Relaxed crystal structures

LuYCr2O8 (I-4m2), relaxed in r2SCAN+U:
{"group": "I-4m2", "cell": {"a": 7.055, "c": 6.208}, "sites": [["Lu", "2a", 0, 0, 0], ["Y", "2c", 0, 0.5, 0.25], ["Cr", "2b", 0, 0, 0.5], ["Cr", "2d", 0, 0.5, 0.75], ["O", "8i", 0.1819, 0, 0.6769], ["O", "8i", 0.3135, 0, 0.0769]]}

Cr3O8 (P-1), relaxed in r2SCAN+U:
{"group": "P-1", "cell": {"a": 5.05, "b": 5.243, "c": 6.46, "alpha": 90.1, "beta": 93.85, "gamma": 117.86}, "sites": [["Cr", "1a", 0, 0, 0], ["Cr", "2i", 0.3873, 0.6625, 0.2381], ["O", "2i", 0.2241, 0.7959, 0.0758], ["O", "2i", 0.238, 0.1559, 0.7746], ["O", "2i", 0.2671, 0.3115, 0.1683], ["O", "2i", 0.3126, 0.6841, 0.466]]}

CrO2 (C2/m), relaxed in r2SCAN+U:
{"group": "C2/m", "cell": {"a": 13.63, "b": 2.934, "c": 4.506, "beta": 89.95}, "sites": [["Cr", "2a", 0, 0, 0], ["Cr", "4i", 0.6569, 0, 0.4968], ["O", "4i", 0.5616, 0, 0.2027], ["O", "4i", 0.0998, 0, 0.7068], ["O", "4i", 0.223, 0, 0.3009]]}

CrO2 (R-3m), relaxed in r2SCAN+U:
{"group": "R-3m", "cell": {"a": 2.898, "c": 13.546}, "sites": [["Cr", "3a", 0, 0, 0], ["O", "6c", 0, 0, 0.2648]]}
